Relaxed surfaces of Ir2Ge3S3 (R-3)

Miller indices refer to the conventional cell with roughly a = 11.7 Å, c = 14.4 Å. A slab's termination, or an adsorbate's site, needn't be the most stable one. Unless it was free, the lattice is the bulk crystal's, which may come from another functional.

A (10-11) slab (24 Ge, 16 Ir and 24 S atoms), relaxed in r2SCAN+rVV10 with the first 25 atoms held:
64
Lattice="8.3097 0 0 -0.0275 8.3097 0 0 0 29.7761" pbc="T T F"
Ge 1.199 0.001 11.485
Ir 6.244 2.036 12.19
Ir 2.042 2.099 12.231
Ir 2.08 6.209 12.203
Ir 6.19 6.237 12.254
Ge 5.341 4.128 12.956
S -0.008 2.934 13.123
S 2.98 4.169 13.078
Ge 8.285 5.494 13.107
S 2.934 1.173 14.294
Ge 5.494 1.19 14.286
Ge 2.788 7.12 14.307
S 5.348 7.136 14.299
Ge -0.003 2.816 15.486
S 5.302 4.141 15.515
S 8.29 5.375 15.47
Ge 2.941 4.182 15.636
Ir 2.093 2.073 16.339
Ir 6.202 2.1 16.39
Ir 6.24 6.21 16.362
Ir 2.038 6.274 16.403
Ge 7.111 -0.001 17.108
S 1.163 0.012 17.235
S 4.159 1.228 17.286
Ge 4.144 6.979 17.256
S 0.017 5.317 7.149
S 5.296 4.116 7.345
Ge 0.048 2.931 7.381
Ge 3.039 4.13 7.634
Ir 6.315 6.114 8.085
Ir 2.103 2.048 8.154
Ir 6.261 2.146 8.178
Ir 2.007 6.159 8.201
Ge 7.103 8.285 8.71
Ge 4.176 6.95 8.837
S 4.191 1.144 8.874
S 1.149 8.276 8.936
S 7.074 2.969 10.121
Ge 1.293 2.966 10.162
S 1.218 5.35 10.167
Ge 6.964 5.369 10.174
Ge 4.137 1.298 11.297
S 4.127 7.092 11.279
S 7.123 8.298 11.357
Ge 1.317 2.963 18.439
S 7.072 2.981 18.441
S 1.176 5.324 18.455
Ge 6.97 5.367 18.456
Ge 4.078 1.37 19.603
S 4.086 7.14 19.648
S 7.151 0.027 19.692
Ge 1.191 0.048 19.933
Ir 6.216 2.089 20.506
Ir 2.035 2.172 20.542
Ir 2.092 6.27 20.597
Ir 6.197 6.267 20.576
Ge 5.227 4.177 20.947
Ge 8.288 5.352 21.208
S 3.059 4.218 21.328
S 8.28 3.057 21.529
Ge 5.071 0.949 22.228
S 2.909 1.212 22.697
S 5.369 7.116 22.698
Ge 2.762 6.99 22.85

A (0001) slab (36 Ge, 24 Ir and 36 S atoms), relaxed in r2SCAN+rVV10:
96
Lattice="11.7322 0 0 -5.8661 10.1604 0 0 0 28.8013" pbc="T T F"
S -0.81 4.935 7.245
S -4.268 8.513 7.199
S 1.892 7.117 7.333
S 3.732 1.231 8.183
S 8.801 2.633 8.162
S 4.977 6.313 8.222
Ir -5.657 10.006 8.348
Ir -2.879 5.033 8.429
Ir 5.818 0.092 8.53
Ir 2.883 5.224 8.472
Ge 0.681 4.341 8.707
Ge -3.029 7.385 8.685
Ge 1.757 8.72 8.772
Ge 3.839 3.236 9.439
Ge 6.656 5.198 9.421
Ge 10.683 1.616 9.464
Ge 7.135 1.774 9.516
Ge 5 8.329 9.617
Ge 2.107 0.189 9.66
Ge -2.045 4.599 10.554
Ge 2.862 6.114 10.612
Ge -0.833 9.614 10.619
Ir -0.025 3.381 10.8
Ir 5.848 3.383 10.797
Ir -2.903 8.467 10.847
S 8.889 0.725 10.943
Ir 2.935 8.486 10.854
S 2.047 2.168 10.953
S 6.688 7.311 10.969
S 5.051 1.494 12.022
S 7.897 3.637 12.02
S 4.627 5.03 12.013
S 1.245 5.093 11.991
S -2.071 6.508 11.97
S 0.839 8.699 12.009
S -0.828 2.85 13.007
S 3.816 8.02 13.035
S -2.97 9.446 13.032
Ir 8.791 1.682 13.147
Ir 2.914 1.706 13.15
Ir 0.001 6.77 13.153
Ir 5.885 6.774 13.155
Ge 6.701 0.608 13.484
Ge 3.028 4.06 13.481
Ge 7.875 5.505 13.475
Ge 0.839 1.819 14.313
Ge -4.719 8.52 14.317
Ge 3.876 9.992 14.311
Ge -0.839 4.955 14.488
Ge 1.99 6.942 14.491
Ge -1.147 8.414 14.485
Ge 3.857 1.268 15.326
Ge 8.704 2.714 15.32
Ge 5.031 6.165 15.318
Ir -0.001 0.004 15.648
Ir 5.847 0 15.646
Ir -2.914 5.068 15.651
Ir 2.941 5.091 15.654
S 0.828 3.924 15.794
S -2.896 7.488 15.769
S 2.05 8.914 15.766
S 2.071 0.266 16.832
S 7.105 1.744 16.788
S 10.488 1.68 16.811
S 3.835 3.137 16.782
S 6.681 5.28 16.78
S 5.027 8.235 16.792
S -2.047 4.606 17.849
S -0.821 9.623 17.832
S 2.843 6.049 17.858
Ir 2.931 8.448 17.947
Ir 0.025 3.393 18.002
Ir 5.884 3.39 18.004
Ir -2.963 8.467 17.955
Ge 8.87 0.659 18.189
Ge 2.045 2.174 18.247
Ge 6.7 7.32 18.182
Ge -2.107 6.584 19.141
Ge 0.866 8.605 19.184
Ge 4.597 4.999 19.286
Ge 1.049 5.157 19.337
Ge 5.076 1.576 19.38
Ge 7.893 3.537 19.363
Ge 4.109 8.214 20.03
Ge -0.681 2.433 20.094
Ge -2.837 9.549 20.117
Ir 8.849 1.55 20.33
Ir 5.914 6.682 20.271
Ir 2.879 1.741 20.373
Ir -0.209 6.928 20.454
S 6.755 0.46 20.58
S 2.931 4.141 20.639
S 8 5.543 20.618
S 3.974 9.817 21.468
S 0.81 1.838 21.556
S -1.598 8.421 21.602

A (31-42) slab (48 Ge, 32 Ir and 48 S atoms), relaxed in r2SCAN+rVV10:
128
Lattice="8.3097 0 0 -0.1101 26.3035 0 0 0 27.0927" pbc="T T F"
S 4.051 23.8 7.235
Ir 2.179 23.553 8.466
Ir 5.923 23.711 8.497
Ge 5.455 1.156 8.926
S 2.902 1.056 9.134
S -0.008 5.358 9.067
S 1.135 14.345 9.187
S 5.208 4.257 9.337
Ge 4.041 18.664 9.269
Ge 8.191 23.328 9.3
S 7.114 17.568 9.521
Ge 3.012 4.398 9.737
Ir 6.295 6.396 9.718
Ge 7.037 8.696 9.671
Ge 7.262 14.197 9.67
S 4.05 16.341 9.68
Ir 6.165 19.667 9.746
Ir 1.968 6.522 9.778
S 1.104 8.725 9.816
Ge 1.235 11.878 9.772
S 6.985 11.996 9.832
Ir 2.017 19.793 9.803
Ge 5.259 21.883 9.779
Ge 1.035 17.697 9.879
S 2.877 21.978 9.853
Ge 8.289 3.169 9.981
Ge 2.756 25.245 10.019
S 5.296 25.2 10.033
S -0.081 20.864 10.063
Ge 4.158 7.186 10.235
Ir 2.081 2.558 10.844
Ir 6.162 2.577 10.824
Ir 6.111 15.826 10.926
Ir 1.993 15.83 10.953
S 8.202 23.871 11.651
Ge 4.045 10.881 11.781
S 1.199 6.368 11.902
Ge 7 6.434 11.921
S 2.879 19.525 11.928
Ge 5.377 19.533 11.931
S 4.168 2.052 12.011
Ge 1.104 9.615 12.088
S 7.074 9.605 12.06
Ir 6.15 11.803 12.143
Ir 1.935 11.859 12.121
Ge 8.226 15.466 12.058
S 5.205 22.738 12.147
Ge 7.11 0.869 12.194
Ge 5.228 14.042 12.242
Ge 2.845 22.813 12.216
S 4.103 8.44 12.315
Ir 1.943 25.025 12.275
Ir 6.148 24.956 12.262
S 1.15 0.915 12.395
S 2.891 14.102 12.367
Ge -0.09 21.471 12.411
Ge 1.306 4.075 12.585
S 7.068 4.169 12.571
S 5.296 17.279 12.606
S 8.238 12.934 12.743
Ge 2.772 17.284 12.659
Ge 4.049 25.977 12.875
Ir 2.045 7.883 13.485
Ir 2.01 21.007 13.53
Ir 6.162 7.948 13.562
Ir 6.127 21.071 13.607
Ge 4.123 2.978 14.218
S -0.066 16.02 14.349
Ge 5.4 11.671 14.434
S 2.876 11.675 14.486
S 1.104 24.785 14.521
Ge 6.866 24.88 14.508
S 7.132 1.736 14.697
Ge 8.262 7.483 14.682
S 5.282 14.853 14.726
Ir 6.229 3.929 14.818
Ir 2.024 3.999 14.831
S 4.07 20.514 14.778
Ge 1.172 1.782 14.898
Ge 5.327 6.142 14.876
S 2.967 6.216 14.946
Ge 2.944 14.912 14.851
Ir 2.022 17.152 14.95
Ge -0.054 13.488 15.035
Ir 6.237 17.096 14.972
S 1.099 19.349 15.033
Ge 7.068 19.34 15.005
S 4.114 0.599 15.082
Ge 2.796 9.422 15.162
S 5.293 9.43 15.165
Ge 1.172 22.521 15.172
S 6.973 22.586 15.191
Ge 4.127 18.074 15.312
S 8.279 5.083 15.442
Ir 6.179 13.125 16.139
Ir 6.201 0.093 16.249
Ir 2.061 13.129 16.167
Ir 2.12 0.074 16.269
Ge 4.014 21.769 16.858
S 8.253 8.09 17.03
Ge 5.416 3.71 17.074
S 2.876 3.755 17.06
Ge 8.193 25.786 17.112
S 5.295 6.976 17.239
Ge 7.137 11.258 17.214
Ge 2.913 7.071 17.314
Ir 6.155 9.162 17.29
Ir 2.007 9.287 17.347
S 1.188 16.959 17.261
Ge 6.937 17.077 17.321
S 7.068 20.23 17.277
Ir 6.204 22.433 17.314
S 4.122 12.614 17.413
Ge 0.91 14.758 17.423
Ge 1.135 20.259 17.421
Ir 1.878 22.559 17.375
Ge 5.16 24.557 17.355
S 1.059 11.386 17.571
Ge -0.019 5.627 17.792
Ge 4.131 10.29 17.824
S 2.964 24.698 17.756
S 7.037 14.61 17.906
S 5.381 1.595 17.959
S 8.18 23.597 18.025
Ge 2.827 1.495 18.167
Ir 2.249 5.243 18.596
Ir 5.993 5.401 18.626
S 4.121 5.155 19.858

A (10-14) slab (48 Ge, 32 Ir and 48 S atoms), relaxed in r2SCAN+rVV10:
128
Lattice="11.7322 0 0 0 14.3769 0 0 0 28.256" pbc="T T F"
Ge 4.239 5.024 7.152
S 8.133 2.396 7.486
Ir 5.997 3.538 7.516
Ir 11.676 3.473 7.452
S 0.841 12.999 7.85
S 2.952 1.055 8.001
Ge 0.766 5.451 8.297
Ge 9.649 3.793 8.648
Ge 2.864 8.219 8.566
S 9.896 11.037 8.652
S 10.927 6.957 8.864
Ge 4.673 2.306 8.985
Ir 2.966 5.888 9.045
S 1.179 9.641 8.954
S 4.56 9.58 8.989
Ge 1.205 2.299 9.067
Ir 8.846 13.097 9.11
Ir 2.883 13.261 9.056
Ge 11.051 13.969 9.071
Ir 8.794 5.982 9.238
Ge 6.713 4.817 9.314
S 6.749 11.974 9.281
Ge 7.887 0.89 9.381
S 7.939 8.151 9.437
S 2.911 3.73 10.013
Ge 2.79 11.075 10.042
Ge 5.067 13.394 10.068
S 5.032 6.152 10.254
Ge 9.672 9.682 10.404
S 9.678 2.354 10.502
Ir 5.886 1.192 10.742
Ir 5.861 8.344 10.681
Ir 11.703 8.339 10.676
Ir 0.032 1.146 10.785
S 2.06 7.168 11.029
Ge 2.06 14.293 10.968
S 6.671 3.372 11.298
Ge 6.742 10.517 11.256
Ge 8.876 12.9 11.42
S 8.827 5.765 11.462
S 3.842 1.35 11.983
Ge 3.894 8.667 12.01
S 5.042 11.918 12.183
S 7.117 0.029 12.417
Ir 2.941 3.582 12.391
Ir 8.817 3.555 12.392
Ge 5.028 4.71 12.359
Ge 10.592 7.124 12.364
Ir 8.794 10.77 12.449
S 10.486 14.324 12.433
Ge 6.985 7.298 12.501
Ge 0.804 9.66 12.498
Ir 2.907 10.779 12.459
S 0.831 2.42 12.661
Ge 2.018 5.726 12.887
S 2.072 12.986 12.909
S 8.768 8.562 13.396
Ge 8.703 1.434 13.474
Ge 10.896 3.844 13.512
S 10.915 10.944 13.61
S 3.796 7.226 13.894
Ge 3.871 0.065 13.971
Ir 5.856 13.137 14.077
Ir 11.731 13.153 14.089
Ir 0.001 5.995 14.167
Ir 5.876 6.012 14.179
Ge 7.861 4.706 14.285
S 7.936 11.922 14.362
S 0.817 8.204 14.646
Ge 0.837 0.927 14.744
Ge 3.03 3.337 14.782
S 2.964 10.586 14.86
S 9.66 6.162 15.347
Ge 9.714 13.422 15.369
S 10.901 2.351 15.595
S 4.615 4.742 15.839
S 1.246 4.824 15.823
Ir 2.939 8.378 15.807
Ir 8.825 8.369 15.797
Ge 10.928 9.488 15.758
Ge 4.747 11.85 15.755
Ge 6.704 0.061 15.897
Ir 2.916 1.217 15.864
Ir 8.791 1.189 15.865
Ge 1.141 12.024 15.892
S 6.691 7.23 16.073
Ge 7.838 10.481 16.246
S 7.891 3.421 16.273
Ge 2.856 6.248 16.836
S 2.905 13.383 16.794
S 5.062 1.399 16.958
Ge 4.99 8.631 17
S 9.672 11.98 17.227
Ge 9.672 4.855 17.288
Ir 5.846 3.579 17.514
Ir 11.7 3.625 17.471
Ir 0.029 10.809 17.58
Ir 5.871 10.804 17.575
S 2.054 2.417 17.754
Ge 2.061 9.466 17.852
S 6.7 12.996 18.002
S 8.821 1.041 18.243
Ge 6.666 5.754 18.188
Ge 8.942 8.073 18.214
S 3.793 10.997 18.819
Ge 3.845 3.881 18.875
Ge 5.019 14.331 18.942
S 4.983 7.174 18.975
Ir 2.938 13.166 19.018
Ir 2.886 6.052 19.146
Ge 10.527 2.472 19.189
Ge 0.681 5.179 19.185
Ir 8.849 5.887 19.2
Ir 8.766 13.26 19.211
Ge 7.059 2.465 19.271
S 10.554 9.507 19.302
S 7.172 9.568 19.267
S 0.805 12.191 19.392
Ge 2.084 0.978 19.608
S 1.836 8.111 19.604
Ge 8.868 10.929 19.69
Ge 10.967 13.697 19.959
S 8.781 3.716 20.255
S 10.892 6.149 20.406
Ir 5.736 1.233 20.74
Ir 0.056 1.298 20.804
S 3.599 2.375 20.77
Ge 7.493 14.124 21.104

A (10-11) slab (48 Ge, 32 Ir and 48 S atoms), relaxed in r2SCAN+rVV10:
128
Lattice="8.3097 0 0 -0.055 16.6193 0 0 0 30.9838" pbc="T T F"
Ge 1.29 2.808 6.942
S 7.024 2.919 7.032
S 1.181 5.332 7.136
Ge 7.292 5.069 7.524
S 4.107 7.172 8.228
S 4.069 15.44 8.404
S 7.163 8.373 8.472
S 7.118 16.552 8.456
Ge 4.088 1.187 8.566
Ge 4.091 9.5 8.579
Ge 1.091 8.379 8.837
Ge 1.026 16.582 8.811
Ir 6.194 2.033 9.161
Ir 1.974 2.1 9.182
Ir 6.166 6.258 9.232
Ir 2.051 6.266 9.254
Ir 6.207 10.317 9.342
Ir 2.061 10.396 9.43
Ir 2.089 14.555 9.358
Ir 6.089 14.638 9.395
Ge 5.278 4.137 9.905
Ge 5.306 12.451 10.011
S 8.282 2.951 10.106
S 2.939 4.173 10.054
S -0.031 11.3 10.072
Ge 8.244 13.766 10.084
Ge 8.286 5.539 10.17
S 2.956 12.501 10.163
Ge 5.536 1.182 11.299
Ge 2.827 7.104 11.34
S 5.357 7.117 11.293
S 2.977 1.15 11.353
S 2.913 9.485 11.376
Ge 5.419 9.503 11.374
Ge 2.788 15.429 11.413
S 5.35 15.384 11.353
Ge 0.009 2.802 12.484
S 5.302 4.136 12.506
S 8.288 5.366 12.511
Ge -0.032 11.146 12.495
S -0.046 13.668 12.508
Ge 2.942 4.173 12.646
S 5.272 12.45 12.589
Ge 2.911 12.485 12.692
Ir 2.1 2.064 13.367
Ir 6.216 2.093 13.404
Ir 6.239 6.212 13.379
Ir 2.044 6.263 13.433
Ir 2.064 10.376 13.396
Ir 6.216 14.514 13.412
Ir 6.185 10.416 13.454
Ir 2.001 14.57 13.478
Ge 7.087 8.307 14.146
Ge 7.063 16.614 14.146
S 1.168 0.012 14.292
S 4.166 1.227 14.316
Ge 4.147 6.982 14.28
S 1.141 8.312 14.278
S 4.127 9.538 14.345
Ge 4.117 15.27 14.32
S 7.071 3.002 15.445
Ge 1.309 2.972 15.452
S 1.183 5.334 15.501
Ge 6.941 5.373 15.501
Ge 1.286 11.274 15.483
S 7.044 11.312 15.483
S 1.157 13.645 15.539
Ge 6.918 13.675 15.532
S 4.1 7.108 16.638
S 7.114 0.016 16.692
Ge 4.11 1.377 16.664
S 7.087 8.334 16.706
Ge 4.08 9.665 16.703
S 4.061 15.419 16.668
Ge 1.164 0.032 16.838
Ge 1.141 8.339 16.838
Ir 6.226 2.077 17.506
Ir 2.042 6.231 17.53
Ir 2.011 2.133 17.572
Ir 6.163 6.271 17.588
Ir 1.988 10.435 17.604
Ir 6.184 10.384 17.55
Ir 2.011 14.553 17.579
Ir 6.127 14.582 17.616
Ge 5.316 4.162 18.292
Ge 5.286 12.473 18.338
S 2.955 4.197 18.395
S 8.273 2.979 18.476
Ge 8.259 5.501 18.488
S 8.249 11.281 18.473
S 2.925 12.511 18.477
Ge 8.219 13.845 18.5
Ge 5.439 1.218 19.571
S 2.878 1.263 19.631
Ge 2.809 7.144 19.61
S 5.314 7.162 19.607
Ge 5.4 9.543 19.644
S 5.25 15.497 19.631
S 2.87 9.53 19.691
Ge 2.691 15.464 19.685
S 5.271 4.146 20.821
Ge 8.251 11.107 20.814
Ge 8.293 2.881 20.9
S 8.258 5.347 20.911
S 5.289 12.474 20.93
S 8.255 13.695 20.878
Ge 2.922 4.195 20.973
Ge 2.949 12.509 21.079
Ir 2.138 2.009 21.589
Ir 6.138 2.092 21.626
Ir 2.02 6.33 21.642
Ir 6.166 6.251 21.554
Ir 6.176 10.381 21.73
Ir 2.061 10.389 21.751
Ir 6.253 14.547 21.802
Ir 2.033 14.614 21.823
Ge 7.136 8.268 22.146
Ge 7.201 0.065 22.173
Ge 4.136 7.147 22.405
Ge 4.139 15.46 22.418
S 1.109 0.095 22.527
S 1.064 8.273 22.512
S 4.158 1.207 22.579
S 4.12 9.475 22.755
Ge 0.935 11.577 23.459
S 7.046 11.315 23.848
S 1.203 13.727 23.952
Ge 6.937 13.839 24.042
